Relaxed structures from a DFT study of an N dangling bond (backed by two Si) near the interface of Si2N2O on Si(001)

They can include metastable forms and reference structures, such as a clean host or a free molecule. Learned potentials proposed many of the starting structures, and made any amorphous part.

A reaction's end (H8N50O25Si161), relaxed in r2SCAN:
244
Lattice="11.5491 0 0 0 11.5491 0 -0.0578 0.2343 28.0609" pbc="T T T"
O 7.364 7.467 0.117
N 11.324 0.232 0.173
N 3.5 3.334 0.363
Si 9.49 3.91 0.714
Si 6.537 11.482 0.669
Si 1.379 0.334 0.895
Si 5.1 3.698 0.921
Si 5.897 7.625 0.87
Si 1.365 7.767 0.913
Si 9.697 0.098 0.984
Si 10.479 7.806 0.993
Si 2.072 4.024 1.141
Si 1.896 9.809 2.04
Si 5.812 1.807 2.103
Si 9.62 5.868 2.076
Si 5.962 9.642 2.096
Si 9.522 2.062 2.248
Si 5.585 5.706 2.188
Si 9.754 9.673 2.249
Si 1.668 2.087 2.412
Si 1.92 5.979 2.369
Si 7.644 5.812 3.445
Si 3.897 9.756 3.375
Si 3.805 1.916 3.481
Si 7.621 1.988 3.588
Si 11.47 5.773 3.597
Si 7.784 9.617 3.567
Si 0.089 9.746 3.614
Si 11.355 2.042 3.74
Si 3.825 5.927 3.691
Si 3.826 0.045 4.881
Si 3.831 3.879 4.866
Si 7.67 3.936 4.894
Si 7.68 7.703 4.91
Si 11.529 7.764 4.914
Si 3.864 7.896 4.912
Si 7.695 11.58 4.907
Si 11.506 0.074 5.007
Si 11.472 3.946 5.047
Si 5.742 3.938 6.245
Si 1.92 0.069 6.287
Si 5.754 0.061 6.252
Si 1.925 3.893 6.267
Si 9.538 3.934 6.336
Si 9.601 7.748 6.296
Si 1.92 7.784 6.267
Si 5.766 7.803 6.296
Si 9.574 11.594 6.332
Si 1.916 1.992 7.644
Si 5.76 2.011 7.603
Si 1.936 5.826 7.607
Si 5.732 5.842 7.632
Si 1.893 9.698 7.649
Si 9.578 1.994 7.664
Si 9.583 5.839 7.688
Si 5.758 9.725 7.659
Si 9.572 9.675 7.683
Si 3.842 2.018 8.98
Si 7.654 2.005 9.011
Si 11.527 2.001 8.993
Si 0.008 5.8 8.979
Si 3.819 5.818 9.008
Si 7.645 5.833 9.024
Si 3.824 9.716 9.013
Si 11.526 9.691 9.017
Si 7.653 9.722 9.051
Si 0.003 7.722 10.318
Si 3.819 7.757 10.325
Si -0.015 0.095 10.36
Si 3.839 0.126 10.358
Si 7.659 0.119 10.406
Si -0.011 3.9 10.397
Si 3.801 3.899 10.399
Si 7.655 3.901 10.409
Si 7.637 7.764 10.354
Si 9.609 7.728 11.627
Si 9.616 0.114 11.722
Si 1.92 0.176 11.715
Si 5.713 7.722 11.703
Si 1.914 7.762 11.692
Si 5.726 0.12 11.773
Si 1.889 3.905 11.814
Si 5.713 3.856 11.767
Si 9.605 3.894 11.762
Si 9.646 9.658 12.933
Si 1.925 9.753 12.94
Si 5.704 9.668 12.994
Si 5.694 5.789 13.076
Si 1.905 5.88 13.12
Si 9.559 5.866 13.056
Si 9.654 1.984 13.18
Si 1.891 2.006 13.26
Si 5.711 2.003 13.254
Si 7.698 9.562 14.202
Si 3.78 9.699 14.347
Si 0.02 9.869 14.258
Si 7.62 5.708 14.411
Si 11.473 6.003 14.397
Si 7.724 1.93 14.521
Si 3.834 5.797 14.52
Si 3.785 1.989 14.717
Si -0.029 2.066 14.686
Si 7.385 7.698 15.606
Si 0.046 8.038 15.626
Si 7.662 11.369 15.613
Si 3.787 7.804 15.731
Si 7.801 3.871 15.904
Si -0.018 4.209 15.861
Si 3.799 11.44 15.92
Si 11.45 11.524 15.929
Si 3.796 4.005 16.105
H 8.754 7.467 16.315
Si 5.848 10.691 16.915
Si 1.874 7.871 17.101
Si 5.63 8.189 17.122
Si 5.889 3.667 17.243
Si 9.872 8.274 17.161
Si 9.391 11.132 17.157
Si 9.709 4.423 17.324
Si 1.78 4.658 17.338
Si 1.826 11.113 17.266
O 9.31 1.008 18.007
N 1.666 6.32 18.043
N 1.895 9.45 17.989
N 9.157 9.604 18.049
H 10.057 3.312 18.234
N 6.099 2.185 18.262
O 1.475 3.509 18.489
O 5.301 7.258 18.454
N 1.928 0.668 18.605
N 6.335 4.68 18.625
Si 9.68 6.529 18.591
Si 6.16 0.493 18.745
N 8.168 7.147 18.964
Si 1.733 2.216 19.423
Si 8.87 1.45 19.493
Si 6.671 3.254 19.505
Si 5.6 5.99 19.459
Si 8.241 8.719 19.501
N 4.852 11.213 19.616
Si 3.311 0.347 19.719
Si 1.101 6.547 19.713
N 10.986 6.975 19.742
Si 1.633 9.449 19.698
N 7.511 0.477 19.877
N 3.383 2.062 19.949
O 6.801 9.394 19.919
N 8.269 3.009 19.968
N 4.172 5.138 20.017
O 0.044 9.61 20.01
N 2.094 7.91 20.353
O 10.147 1.161 20.45
N 2.492 10.635 20.606
Si 4.149 3.413 20.661
O 5.737 3.089 20.842
N 1.382 5.293 20.779
Si 10.818 8.373 20.754
Si 5.512 10.005 20.757
N 0.827 2.485 20.949
O 6.298 6.483 20.878
N 9.194 8.735 20.962
Si 3.041 5.465 21.245
N 4.723 8.591 21.445
Si 7.507 0.328 21.593
Si 10.861 2.067 21.599
Si 8.447 3.265 21.686
O 10.059 3.493 21.794
Si 1.373 3.894 21.795
Si 3.075 8.125 21.818
N 3.091 3.868 21.884
N 6.036 11.135 21.991
H 7.7 4.433 22.13
Si 5.914 7.455 22.128
O -0.018 8.235 22.212
Si 2.419 10.776 22.283
N 8.73 10.967 22.337
N 8.051 1.764 22.488
N 3.055 6.576 22.525
Si 8.672 9.282 22.495
O 3.616 0.189 22.691
N 7.142 8.509 22.777
O 1.076 11.416 22.86
N 2.598 9.261 22.999
Si 5.132 0.327 23.212
N 10.759 1.421 23.223
Si 9.145 0.709 23.409
N 5.176 2.036 23.392
H 6.055 2.534 23.412
N 0.817 4.261 23.44
N 5.378 6.393 23.487
H 6.713 8.935 23.6
Si 11.097 8.085 23.766
Si 0.816 1.083 23.901
O 7.946 6.072 23.871
N 10.539 6.502 23.937
N 9.722 9.118 23.935
N 2.204 2.122 23.966
Si 3.775 5.975 24.002
Si 3.88 2.611 24.304
Si 11.321 5.102 24.421
N 3.497 4.315 24.455
Si 6.528 5.969 24.623
Si 1.893 3.675 24.677
Si 2.2 9.365 24.655
Si 9.213 5.949 24.822
N 5.387 11.349 24.811
N 0.878 8.228 24.865
N 8.515 11.563 24.906
N 9.874 4.355 25.013
H 1.8 10.706 24.963
H 5.189 10.405 25.118
O 6.552 4.462 25.224
Si 9.196 10.032 25.293
N 3.204 6.786 25.419
O 0.568 0.714 25.464
O 6.437 7.098 25.801
O 3.461 9.298 25.751
N 0.666 5.537 25.879
Si 1.509 6.987 25.885
N 4.125 2.075 25.975
Si 5.409 0.966 26.068
N 6.855 1.948 26.146
O 8.071 9.194 26.133
O 8.927 6.69 26.244
N 9.788 1.739 26.324
N 1.628 3.239 26.343
O 10.406 10.493 26.292
Si 8.252 0.979 26.366
Si 9.758 3.435 26.441
Si 10.973 0.479 26.547
Si 6.87 3.617 26.596
Si 7.705 7.701 26.616
Si 3.553 7.942 26.659
Si 2.94 2.433 27.148
Si 0.792 4.423 27.259
N 8.365 3.882 27.362
N 1.992 7.671 27.403
O 5.443 11.645 27.456
O 5.779 4.234 27.579
H 10.024 8.185 27.641
N 10.783 3.982 27.696
O 4.719 8.02 27.74
O 2.407 1.012 27.794
N 8.138 0.286 28.005

A reaction's end (H8N50O25Si161), relaxed in r2SCAN:
244
Lattice="11.5491 0 0 0 11.5491 0 -0.0578 0.2343 28.0609" pbc="T T T"
O 7.378 7.459 0.101
N 11.333 0.22 0.163
N 3.514 3.323 0.359
Si 9.501 3.898 0.71
Si 6.551 11.47 0.662
Si 1.386 0.323 0.894
Si 5.116 3.689 0.914
Si 5.919 7.62 0.873
Si 1.374 7.758 0.909
Si 9.706 0.088 0.976
Si 10.482 7.802 0.99
Si 2.087 4.012 1.142
Si 1.898 9.801 2.042
Si 5.818 1.799 2.1
Si 9.62 5.863 2.071
Si 5.971 9.639 2.098
Si 9.523 2.053 2.245
Si 5.591 5.7 2.185
Si 9.757 9.67 2.25
Si 1.67 2.079 2.412
Si 1.92 5.971 2.366
Si 7.643 5.81 3.448
Si 3.898 9.756 3.376
Si 3.806 1.914 3.483
Si 7.621 1.986 3.591
Si 11.465 5.775 3.595
Si 7.785 9.621 3.575
Si 0.088 9.749 3.617
Si 11.354 2.042 3.739
Si 3.826 5.927 3.686
Si 3.817 0.045 4.886
Si 3.82 3.881 4.867
Si 7.655 3.935 4.901
Si 7.67 7.705 4.913
Si 11.518 7.767 4.914
Si 3.856 7.896 4.912
Si 7.684 11.584 4.919
Si 11.497 0.078 5.014
Si 11.457 3.949 5.046
Si 1.91 0.078 6.297
Si 5.738 0.067 6.266
Si 9.563 0.053 6.341
Si 1.908 3.904 6.264
Si 5.722 3.941 6.256
Si 9.524 3.941 6.34
Si 1.907 7.792 6.266
Si 5.753 7.808 6.301
Si 9.588 7.755 6.298
Si 1.89 2.01 7.647
Si 5.725 2.017 7.624
Si 1.91 5.838 7.607
Si 5.707 5.851 7.642
Si 9.554 2.004 7.673
Si 9.562 5.848 7.692
Si 1.873 9.702 7.656
Si 5.735 9.728 7.672
Si 9.553 9.681 7.689
Si 3.798 2.04 9.006
Si 7.626 2.021 9.02
Si 11.502 2.016 9.001
Si -0.016 5.816 8.984
Si 3.786 5.837 9.013
Si 7.622 5.847 9.03
Si 3.796 9.719 9.029
Si 11.504 9.698 9.025
Si 7.631 9.731 9.06
Si 11.519 7.732 10.334
Si 3.771 0.135 10.369
Si 7.622 0.132 10.411
Si 11.497 0.107 10.363
Si 3.764 3.936 10.422
Si 7.625 3.92 10.418
Si 11.508 3.919 10.402
Si 3.779 7.761 10.351
Si 7.612 7.776 10.367
Si 9.582 0.126 11.725
Si 5.684 7.736 11.715
Si 9.578 7.743 11.651
Si 1.869 7.768 11.725
Si 1.854 0.157 11.754
Si 5.669 0.159 11.75
Si 1.843 3.934 11.836
Si 5.684 3.917 11.783
Si 9.577 3.92 11.769
Si 9.591 9.68 12.95
Si 1.811 9.736 13.011
Si 5.614 9.712 12.953
Si 5.711 5.83 13.137
Si 9.538 5.879 13.082
Si 5.662 2.045 13.228
Si 9.631 2.005 13.172
Si 1.845 5.897 13.172
Si 1.854 2.019 13.257
Si 7.595 9.623 14.134
Si 3.715 9.716 14.343
Si 11.453 9.783 14.376
Si 7.678 1.992 14.474
Si 3.807 5.818 14.525
Si 7.647 5.796 14.502
Si 11.408 6.035 14.476
Si 3.752 2.01 14.706
Si 11.496 2.071 14.687
Si 7.588 11.442 15.531
Si 7.404 7.841 15.635
Si 3.656 7.823 15.725
Si 7.799 3.877 15.924
Si 11.503 4.19 15.887
Si 11.266 7.993 15.873
Si 3.758 11.467 15.906
Si 11.416 11.545 15.942
Si 3.788 4.017 16.099
Si 5.81 10.733 16.882
Si 5.532 8.218 17.045
Si 9.15 8.402 17.027
Si 1.748 7.873 17.1
Si 9.31 11.31 17.087
Si 5.884 3.671 17.238
Si 1.787 4.649 17.337
Si 1.804 11.115 17.271
Si 9.713 4.228 17.419
H 10.837 6.628 17.357
O 9.2 1.161 17.945
N 1.9 9.454 17.989
N 8.983 9.873 18.021
N 1.72 6.304 18.066
N 6.089 2.206 18.281
H 10.178 3.127 18.276
O 5.391 7.274 18.421
O 1.506 3.505 18.503
N 8.726 7.474 18.481
N 1.949 0.664 18.614
N 6.353 4.703 18.615
Si 10.001 6.33 18.565
Si 6.167 0.504 18.73
Si 1.763 2.207 19.425
Si 5.587 5.995 19.433
Si 8.39 8.918 19.418
Si 8.86 1.498 19.479
Si 6.675 3.278 19.508
N 4.882 11.194 19.618
Si 3.337 0.329 19.717
Si 1.205 6.517 19.738
Si 1.661 9.432 19.692
N 11.081 6.899 19.801
N 7.524 0.488 19.866
O 6.87 9.347 19.898
N 3.413 2.046 19.959
N 8.268 3.042 19.986
N 4.204 5.146 20.049
O 0.062 9.559 19.995
O 10.164 1.186 20.396
N 2.147 7.903 20.363
N 2.512 10.619 20.602
Si 4.176 3.391 20.675
Si 5.567 9.976 20.731
N 1.444 5.265 20.808
O 6.421 6.512 20.782
Si 10.867 8.318 20.75
O 5.764 3.102 20.858
N 9.226 8.678 20.915
N 0.858 2.472 20.954
Si 3.087 5.443 21.291
N 4.779 8.554 21.416
Si 7.537 0.311 21.575
Si 10.88 2.059 21.576
Si 8.461 3.255 21.705
O 10.076 3.482 21.792
Si 1.416 3.866 21.813
Si 3.13 8.114 21.822
N 3.139 3.842 21.912
N 6.078 11.1 21.983
Si 5.982 7.425 22.08
H 7.72 4.409 22.188
O 0.013 8.218 22.213
Si 2.458 10.764 22.278
N 8.778 10.943 22.291
N 8.08 1.737 22.478
N 3.087 6.572 22.547
Si 8.716 9.259 22.463
N 7.2 8.471 22.748
O 3.654 11.737 22.663
O 1.113 11.392 22.862
N 2.662 9.254 23.001
Si 5.167 0.304 23.199
N 10.788 1.397 23.194
Si 9.18 0.68 23.387
N 5.21 2.015 23.391
H 6.088 2.512 23.437
N 0.85 4.244 23.447
N 5.428 6.353 23.439
H 6.792 8.847 23.604
Si 11.134 8.07 23.769
Si 0.842 1.067 23.889
O 7.989 6.054 23.863
N 10.574 6.49 23.943
N 9.755 9.105 23.913
N 2.23 2.107 23.963
Si 3.82 5.961 24.009
Si 3.907 2.591 24.299
Si 11.356 5.088 24.425
N 3.531 4.3 24.464
Si 6.565 5.944 24.598
Si 1.924 3.66 24.686
Si 2.24 9.357 24.653
Si 9.248 5.933 24.825
N 5.408 11.328 24.8
N 0.921 8.215 24.857
N 8.537 11.543 24.879
N 9.908 4.341 25.012
H 1.833 10.695 24.96
H 5.221 10.382 25.106
O 6.581 4.442 25.209
Si 9.218 10.014 25.274
O 0.582 0.7 25.45
N 3.25 6.776 25.423
O 6.458 7.079 25.772
O 3.493 9.289 25.754
N 0.702 5.524 25.88
Si 1.548 6.973 25.883
N 4.141 2.053 25.971
Si 5.426 0.945 26.059
N 6.872 1.929 26.128
O 8.087 9.172 26.101
O 8.946 6.673 26.243
Si 8.268 0.96 26.347
N 9.803 1.721 26.305
N 1.645 3.22 26.344
O 10.423 10.475 26.276
Si 9.778 3.416 26.437
Si 10.989 0.463 26.537
Si 6.888 3.597 26.586
Si 7.719 7.684 26.601
Si 3.582 7.936 26.665
Si 2.958 2.415 27.15
Si 0.81 4.406 27.262
N 8.382 3.864 27.351
N 2.018 7.662 27.401
O 5.459 11.627 27.447
O 5.794 4.212 27.566
H 10.024 8.191 27.64
N 10.799 3.966 27.693
O 4.748 8.019 27.74
O 2.421 0.998 27.797
N 8.151 0.272 27.988

A reaction's end (H8N50O25Si161), relaxed in r2SCAN:
244
Lattice="11.5491 0 0 0 11.5491 0 -0.0578 0.2343 28.0609" pbc="T T T"
O 7.358 7.477 0.11
N 11.324 0.229 0.169
N 3.499 3.333 0.36
Si 9.491 3.909 0.718
Si 6.537 11.483 0.672
Si 1.379 0.333 0.893
Si 5.1 3.698 0.922
Si 5.891 7.629 0.867
Si 1.364 7.767 0.911
Si 9.699 0.096 0.984
Si 10.478 7.806 0.993
Si 2.073 4.022 1.14
Si 1.898 9.808 2.039
Si 5.814 1.809 2.105
Si 9.622 5.868 2.079
Si 5.961 9.643 2.099
Si 9.525 2.061 2.25
Si 5.585 5.708 2.187
Si 9.757 9.673 2.252
Si 1.67 2.086 2.412
Si 1.922 5.98 2.366
Si 7.645 5.813 3.446
Si 3.898 9.757 3.378
Si 3.807 1.917 3.484
Si 7.624 1.989 3.59
Si 11.473 5.775 3.599
Si 7.785 9.617 3.569
Si 0.092 9.748 3.617
Si 11.359 2.042 3.742
Si 3.826 5.928 3.69
Si 3.829 0.045 4.884
Si 3.833 3.88 4.868
Si 7.672 3.937 4.896
Si 7.683 7.703 4.912
Si 11.534 7.766 4.917
Si 3.867 7.896 4.915
Si 7.698 11.581 4.91
Si 11.512 0.076 5.013
Si 11.476 3.947 5.049
Si 5.744 3.938 6.248
Si 1.927 0.072 6.295
Si 5.758 0.061 6.256
Si 1.929 3.895 6.271
Si 9.542 3.936 6.337
Si 9.604 7.75 6.298
Si 1.925 7.786 6.272
Si 5.769 7.803 6.299
Si 9.578 11.596 6.335
Si 5.763 2.011 7.608
Si 1.941 5.827 7.612
Si 5.736 5.842 7.637
Si 1.925 1.997 7.652
Si 9.582 1.996 7.667
Si 9.588 5.841 7.69
Si 1.9 9.699 7.656
Si 5.763 9.725 7.663
Si 9.577 9.676 7.685
Si -0.018 2.002 8.995
Si 3.851 2.024 8.993
Si 7.657 2.007 9.015
Si 0.012 5.802 8.982
Si 3.825 5.819 9.014
Si 7.651 5.835 9.028
Si -0.018 9.692 9.021
Si 3.831 9.715 9.021
Si 7.658 9.722 9.055
Si 0.007 7.723 10.322
Si 3.828 7.755 10.334
Si -0.014 0.096 10.363
Si 3.842 0.128 10.366
Si 7.662 0.12 10.409
Si -0.003 3.9 10.398
Si 3.821 3.906 10.417
Si 7.663 3.903 10.414
Si 7.646 7.765 10.36
Si 9.616 7.73 11.637
Si 9.617 0.109 11.727
Si 1.919 0.169 11.72
Si 5.723 7.725 11.712
Si 1.92 7.761 11.695
Si 5.731 0.126 11.777
Si 1.897 3.901 11.814
Si 5.737 3.881 11.794
Si 9.614 3.895 11.764
Si 1.913 9.747 12.95
Si 9.633 9.659 12.946
Si 5.703 9.674 12.993
Si 5.75 5.814 13.119
Si 1.922 5.874 13.116
Si 9.578 5.861 13.06
Si 9.66 1.984 13.18
Si 1.893 2 13.261
Si 5.724 2.01 13.259
Si 7.68 9.548 14.21
Si 3.777 9.701 14.341
Si 0.009 9.835 14.274
Si 11.494 5.997 14.392
Si 7.738 1.937 14.531
Si 3.852 5.8 14.511
Si 7.681 5.776 14.473
Si -0.028 2.043 14.691
Si 3.791 1.99 14.71
Si 7.67 11.369 15.602
Si 3.769 7.803 15.721
Si 7.611 7.752 15.733
Si -0.021 8.009 15.659
Si 0.002 4.193 15.849
Si 7.822 3.886 15.908
Si 3.796 11.446 15.911
Si 11.44 11.498 15.939
Si 3.805 4.007 16.092
Si 9.575 8.213 16.927
Si 5.848 10.705 16.895
Si 1.846 7.871 17.082
Si 5.641 8.19 17.053
Si 5.895 3.676 17.231
Si 9.376 11.11 17.176
Si 9.743 4.402 17.329
Si 1.795 4.647 17.331
Si 1.825 11.11 17.257
O 9.292 1.003 18.006
N 1.677 6.308 18.032
N 1.904 9.449 17.98
N 9.114 9.582 18.064
N 6.085 2.205 18.27
H 10.086 3.322 18.279
O 5.374 7.262 18.433
O 1.488 3.508 18.495
Si 9.802 6.564 18.482
H 7.553 6.783 18.514
N 1.928 0.662 18.604
N 6.317 4.71 18.626
Si 6.156 0.503 18.73
N 8.277 7.128 19.129
Si 1.724 2.206 19.421
Si 8.853 1.459 19.488
Si 6.651 3.277 19.51
Si 5.49 5.971 19.453
Si 8.286 8.823 19.496
N 4.857 11.216 19.605
Si 3.315 0.344 19.71
Si 1.113 6.56 19.689
N 11.017 7.054 19.659
Si 1.655 9.458 19.685
N 7.5 0.479 19.875
O 6.806 9.383 19.919
N 3.37 2.051 19.963
N 8.247 3.018 19.971
N 4.083 5.129 19.981
O 0.078 9.662 20.029
N 2.105 7.913 20.341
O 10.126 1.165 20.447
N 2.518 10.631 20.606
Si 4.112 3.411 20.66
Si 10.847 8.414 20.729
Si 5.509 10.01 20.749
O 5.707 3.135 20.843
N 1.329 5.315 20.789
N 0.807 2.486 20.94
O 6.229 6.46 20.851
N 9.226 8.781 20.941
Si 2.991 5.47 21.244
N 4.724 8.596 21.437
Si 7.497 0.335 21.591
Si 10.846 2.064 21.595
Si 8.436 3.271 21.688
O 10.049 3.495 21.791
Si 1.334 3.901 21.789
Si 3.076 8.13 21.811
N 3.052 3.876 21.876
N 6.029 11.135 21.987
H 7.691 4.438 22.136
Si 5.905 7.448 22.11
O -0.021 8.207 22.192
Si 2.419 10.778 22.28
N 8.716 10.973 22.337
N 8.041 1.769 22.488
N 3.054 6.58 22.517
Si 8.679 9.287 22.483
N 7.158 8.485 22.745
O 3.611 11.731 22.716
O 1.071 11.421 22.844
N 2.589 9.259 22.99
Si 5.131 0.324 23.216
N 10.751 1.419 23.218
Si 9.136 0.712 23.409
N 5.168 2.036 23.381
H 6.046 2.535 23.416
N 0.802 4.258 23.44
N 5.376 6.394 23.48
H 6.755 8.861 23.605
Si 11.096 8.076 23.752
Si 0.811 1.082 23.893
O 7.941 6.07 23.871
N 10.53 6.499 23.936
N 9.728 9.123 23.918
N 2.199 2.121 23.961
Si 3.772 5.974 23.996
Si 3.874 2.606 24.301
N 3.492 4.313 24.442
Si 11.312 5.101 24.426
Si 6.522 5.969 24.62
Si 2.194 9.362 24.647
Si 1.887 3.674 24.67
Si 9.206 5.946 24.824
N 5.398 11.352 24.814
N 0.876 8.221 24.852
N 8.514 11.564 24.905
N 9.866 4.353 25.016
H 1.787 10.7 24.952
H 5.207 10.406 25.118
O 6.547 4.463 25.224
Si 9.2 10.033 25.283
N 3.202 6.784 25.414
O 0.564 0.714 25.456
O 3.457 9.296 25.74
O 6.432 7.103 25.794
N 0.661 5.537 25.878
Si 1.506 6.986 25.88
N 4.124 2.074 25.97
Si 5.411 0.968 26.071
N 6.856 1.95 26.144
O 8.072 9.19 26.115
O 8.92 6.686 26.245
N 9.787 1.738 26.322
N 1.628 3.242 26.337
O 10.409 10.49 26.283
Si 8.251 0.978 26.368
Si 9.755 3.433 26.444
Si 10.972 0.477 26.544
Si 6.869 3.619 26.598
Si 7.701 7.703 26.612
Si 3.549 7.944 26.653
Si 2.938 2.434 27.145
Si 0.791 4.421 27.259
N 8.363 3.881 27.365
N 1.987 7.674 27.396
O 5.442 11.649 27.459
O 5.776 4.234 27.578
H 10.02 8.188 27.642
N 10.782 3.979 27.696
O 4.714 8.024 27.736
O 2.404 1.013 27.789
N 8.138 0.285 28.005

A reaction's end (H8N50O25Si161), relaxed in r2SCAN:
244
Lattice="11.5491 0 0 0 11.5491 0 -0.0578 0.2343 28.0609" pbc="T T T"
O 7.367 7.474 0.118
N 11.325 0.248 0.179
N 3.499 3.341 0.367
Si 9.491 3.925 0.718
Si 6.537 11.493 0.678
Si 1.38 0.343 0.898
Si 5.099 3.707 0.926
Si 5.9 7.631 0.873
Si 1.369 7.772 0.918
Si 9.699 0.108 0.991
Si 10.482 7.812 0.995
Si 2.072 4.032 1.144
Si 1.898 9.814 2.041
Si 5.813 1.816 2.107
Si 9.622 5.876 2.082
Si 5.965 9.648 2.098
Si 9.524 2.073 2.25
Si 5.587 5.712 2.192
Si 9.757 9.679 2.25
Si 1.671 2.093 2.416
Si 1.921 5.984 2.373
Si 7.645 5.812 3.448
Si 3.899 9.757 3.375
Si 3.807 1.918 3.484
Si 7.624 1.99 3.59
Si 11.47 5.773 3.599
Si 7.787 9.617 3.568
Si 0.091 9.748 3.615
Si 11.357 2.042 3.742
Si 3.827 5.927 3.693
Si 3.828 0.043 4.88
Si 3.833 3.878 4.868
Si 7.671 3.935 4.897
Si 7.682 7.701 4.909
Si 11.53 7.762 4.913
Si 3.866 7.895 4.912
Si 7.698 11.58 4.907
Si 11.509 0.074 5.01
Si 11.473 3.944 5.05
Si 5.756 0.055 6.25
Si 5.742 3.931 6.247
Si 1.924 0.064 6.289
Si 1.927 3.887 6.267
Si 9.54 3.929 6.338
Si 9.602 7.742 6.294
Si 1.921 7.777 6.263
Si 5.768 7.795 6.293
Si 9.576 11.589 6.333
Si 1.921 1.987 7.645
Si 5.759 2.001 7.604
Si 1.937 5.819 7.605
Si 5.733 5.835 7.632
Si 1.894 9.687 7.643
Si 9.578 1.986 7.665
Si 9.585 5.833 7.688
Si 5.762 9.715 7.653
Si 9.573 9.666 7.68
Si -0.019 1.986 8.991
Si 3.845 2.008 8.987
Si 7.652 1.993 9.01
Si 0.01 5.79 8.977
Si 3.82 5.807 9.005
Si 7.646 5.824 9.023
Si 3.826 9.694 9.001
Si 7.654 9.707 9.047
Si 11.529 9.675 9.011
Si 3.833 0.098 10.343
Si 0.005 7.709 10.317
Si 3.823 7.741 10.323
Si 7.654 0.102 10.4
Si -0.004 3.886 10.39
Si 3.813 3.893 10.404
Si 7.655 3.89 10.405
Si 7.639 7.752 10.356
Si -0.016 11.624 10.352
Si 9.611 7.715 11.628
Si 1.918 0.134 11.705
Si 9.609 3.875 11.748
Si 1.919 7.749 11.688
Si 5.714 7.706 11.705
Si 9.614 11.628 11.71
Si 1.895 3.888 11.808
Si 5.725 3.863 11.782
Si 5.713 11.635 11.755
Si 9.626 9.637 12.945
Si 9.569 5.84 13.043
Si 5.696 9.646 12.996
Si 1.909 9.725 12.957
Si 5.733 5.794 13.111
Si 1.923 5.864 13.109
Si 1.908 1.969 13.231
Si 5.686 1.971 13.215
Si 9.653 1.957 13.151
Si 7.676 9.489 14.21
Si 3.773 9.681 14.35
Si 0.001 9.808 14.279
Si 11.485 6.007 14.368
Si 7.697 1.844 14.451
Si 7.672 5.749 14.453
Si 3.843 5.798 14.52
Si -0.014 1.991 14.639
Si 3.783 1.968 14.712
Si 7.663 11.319 15.59
Si 3.773 7.795 15.743
Si 11.503 7.991 15.683
Si 7.708 3.782 15.791
Si 0.08 4.158 15.755
Si 7.596 7.698 15.754
Si 3.805 11.427 15.921
Si 11.442 11.48 15.937
Si 3.791 3.999 16.096
Si 9.531 8.186 16.948
Si 5.856 10.672 16.912
Si 9.722 3.964 17.03
Si 1.837 7.872 17.09
Si 5.658 8.158 17.081
Si 5.871 3.65 17.242
Si 9.372 11.084 17.166
Si 1.786 4.654 17.349
Si 1.828 11.111 17.264
O 9.269 0.952 18.02
H 9.688 5.213 18.04
N 1.647 6.313 18.047
N 1.895 9.452 17.988
H 10.118 3.022 18.083
N 9.107 9.578 18.054
N 6.095 2.181 18.26
O 5.323 7.262 18.445
O 1.449 3.507 18.49
N 1.928 0.67 18.607
N 6.338 4.681 18.605
Si 6.163 0.487 18.739
Si 9.708 6.758 18.673
N 8.176 7.181 19.084
Si 1.729 2.216 19.426
Si 5.592 5.99 19.446
Si 8.862 1.434 19.503
Si 6.677 3.257 19.492
Si 8.251 8.79 19.52
N 4.854 11.225 19.613
Si 3.318 0.36 19.716
Si 1.12 6.577 19.719
Si 1.656 9.473 19.697
N 11.021 7.071 19.758
N 7.493 0.492 19.898
N 3.382 2.074 19.944
N 8.286 3.018 19.94
O 6.801 9.427 19.947
N 4.161 5.14 19.998
O 0.078 9.683 20.036
N 2.107 7.931 20.356
O 10.148 1.165 20.452
N 2.518 10.649 20.616
Si 4.15 3.424 20.654
O 5.742 3.105 20.831
N 1.373 5.313 20.781
Si 10.845 8.468 20.787
Si 5.504 10.025 20.767
O 6.272 6.473 20.877
N 0.827 2.494 20.951
N 9.221 8.82 20.975
Si 3.04 5.477 21.238
N 4.728 8.604 21.449
Si 7.486 0.355 21.611
Si 10.86 2.076 21.599
Si 8.451 3.288 21.665
O 10.063 3.508 21.779
Si 1.371 3.908 21.795
Si 3.083 8.14 21.825
N 3.089 3.881 21.877
N 6.017 11.156 22.004
H 7.71 4.467 22.086
Si 5.916 7.462 22.12
O -0.001 8.287 22.238
Si 2.418 10.79 22.293
N 8.703 11 22.365
N 8.046 1.799 22.487
N 3.06 6.586 22.52
Si 8.668 9.314 22.511
O 3.602 0.207 22.726
N 7.15 8.511 22.774
O 1.068 11.43 22.858
N 2.603 9.273 23.007
Si 5.122 0.343 23.23
N 10.754 1.441 23.226
Si 9.134 0.743 23.421
N 5.17 2.053 23.395
H 6.049 2.552 23.421
N 0.815 4.28 23.437
N 5.38 6.405 23.486
H 6.729 8.9 23.619
Si 11.097 8.116 23.786
Si 0.811 1.097 23.902
O 7.947 6.079 23.869
N 10.542 6.528 23.937
N 9.717 9.146 23.949
N 2.196 2.14 23.968
Si 3.777 5.989 24
Si 3.873 2.625 24.309
Si 11.323 5.125 24.418
N 3.492 4.33 24.455
Si 6.529 5.984 24.622
Si 1.887 3.694 24.68
Si 2.206 9.384 24.663
Si 9.215 5.97 24.819
N 5.392 11.368 24.825
N 0.878 8.255 24.882
N 8.512 11.594 24.92
N 9.877 4.378 25.012
H 1.817 10.73 24.96
H 5.199 10.423 25.132
O 6.549 4.479 25.228
Si 9.188 10.06 25.305
N 3.207 6.806 25.413
O 0.561 0.726 25.464
O 6.44 7.117 25.796
O 3.462 9.315 25.764
N 0.675 5.55 25.874
Si 1.514 7.003 25.887
N 4.121 2.089 25.978
Si 5.409 0.984 26.08
O 8.062 9.218 26.14
N 6.852 1.969 26.159
O 8.93 6.715 26.238
N 9.788 1.764 26.335
N 1.625 3.252 26.345
O 10.398 10.514 26.306
Si 8.251 1.004 26.382
Si 9.758 3.46 26.443
Si 10.97 0.499 26.554
Si 6.868 3.639 26.603
Si 7.704 7.72 26.616
Si 3.557 7.953 26.663
Si 2.935 2.444 27.151
Si 0.794 4.439 27.262
N 8.365 3.907 27.363
N 1.999 7.674 27.409
O 5.441 11.663 27.467
O 5.776 4.253 27.584
H 10.029 8.189 27.643
N 10.782 4.008 27.696
O 4.725 8.024 27.743
O 2.404 1.021 27.794
N 8.138 0.303 28.014
